Relaxed structures: Nb3TiSi2Sn2

The Ti and Nb atoms of Nb3TiSi2Sn2 were arranged in different patterns on the sites that they share. All patterns used one cell of 16 atoms with 8 of these sites, and the atoms and the lattice relaxed.

Nb3TiSi2Sn2 (P3m1), relaxed in r2SCAN:
{"group": "P3m1", "cell": {"a": 3.631, "c": 13.347}, "sites": [["Nb", "1a", 0, 0, 0.3157], ["Nb", "1b", "1/3", "2/3", 0.5203], ["Nb", "1b", "1/3", "2/3", 0.8165], ["Si", "1c", "2/3", "1/3", 0.4178], ["Si", "1c", "2/3", "1/3", 0.9218], ["Sn", "1a", 0, 0, 0.6681], ["Sn", "1b", "1/3", "2/3", 0.1676], ["Ti", "1a", 0, 0, 0.0219]]}

Nb3TiSi2Sn2 (P3m1), relaxed in PBEsol:
{"group": "P3m1", "cell": {"a": 3.586, "c": 13.345}, "sites": [["Nb", "1a", 0, 0, 0.6846], ["Nb", "1b", "1/3", "2/3", 0.1833], ["Nb", "1b", "1/3", "2/3", 0.4793], ["Si", "1c", "2/3", "1/3", 0.078], ["Si", "1c", "2/3", "1/3", 0.5821], ["Sn", "1a", 0, 0, 0.3318], ["Sn", "1b", "1/3", "2/3", 0.833], ["Ti", "1a", 0, 0, 0.9784]]}

Nb3TiSi2Sn2 (P-6m2), relaxed in PBEsol:
{"group": "P-6m2", "cell": {"a": 3.584, "c": 26.709}, "sites": [["Nb", "2g", 0, 0, 0.1762], ["Nb", "2h", "1/3", "2/3", 0.0738], ["Nb", "2h", "1/3", "2/3", 0.4258], ["Si", "2i", "2/3", "1/3", 0.1251], ["Si", "2i", "2/3", "1/3", 0.3731], ["Sn", "1a", 0, 0, 0], ["Sn", "1b", 0, 0, 0.5], ["Sn", "2h", "1/3", "2/3", 0.2505], ["Ti", "2g", 0, 0, 0.3231]]}

Nb3TiSi2Sn2 (P-3m1), P-3m1 order with 20% unlike pairs, relaxed in PBEsol:
{"group": "P-3m1", "cell": {"a": 3.58, "c": 26.768}, "sites": [["Nb", "2d", "1/3", "2/3", 0.3009], ["Nb", "2d", "1/3", "2/3", 0.4487], ["Nb", "2d", "1/3", "2/3", 0.9486], ["Si", "1a", 0, 0, 0], ["Si", "1b", 0, 0, 0.5], ["Si", "2c", 0, 0, 0.2483], ["Sn", "2d", "1/3", "2/3", 0.1257], ["Sn", "2d", "1/3", "2/3", 0.625], ["Ti", "2d", "1/3", "2/3", 0.8015]]}

Nb3TiSi2Sn2 (P-3m1), P-3m1 order with 5% unlike pairs, relaxed in r2SCAN:
{"group": "P-3m1", "cell": {"a": 3.639, "c": 26.634}, "sites": [["Nb", "2d", "1/3", "2/3", 0.051], ["Nb", "2d", "1/3", "2/3", 0.1986], ["Nb", "2d", "1/3", "2/3", 0.6994], ["Si", "1a", 0, 0, 0], ["Si", "1b", 0, 0, 0.5], ["Si", "2c", 0, 0, 0.2498], ["Sn", "2d", "1/3", "2/3", 0.375], ["Sn", "2d", "1/3", "2/3", 0.8752], ["Ti", "2d", "1/3", "2/3", 0.552]]}

Nb3TiSi2Sn2 (P-3m1), P-3m1 order with 5% unlike pairs, relaxed in PBEsol:
{"group": "P-3m1", "cell": {"a": 3.592, "c": 26.653}, "sites": [["Nb", "2d", "1/3", "2/3", 0.0511], ["Nb", "2d", "1/3", "2/3", 0.1984], ["Nb", "2d", "1/3", "2/3", 0.6993], ["Si", "1a", 0, 0, 0], ["Si", "1b", 0, 0, 0.5], ["Si", "2c", 0, 0, 0.2498], ["Sn", "2d", "1/3", "2/3", 0.3753], ["Sn", "2d", "1/3", "2/3", 0.8752], ["Ti", "2d", "1/3", "2/3", 0.5517]]}
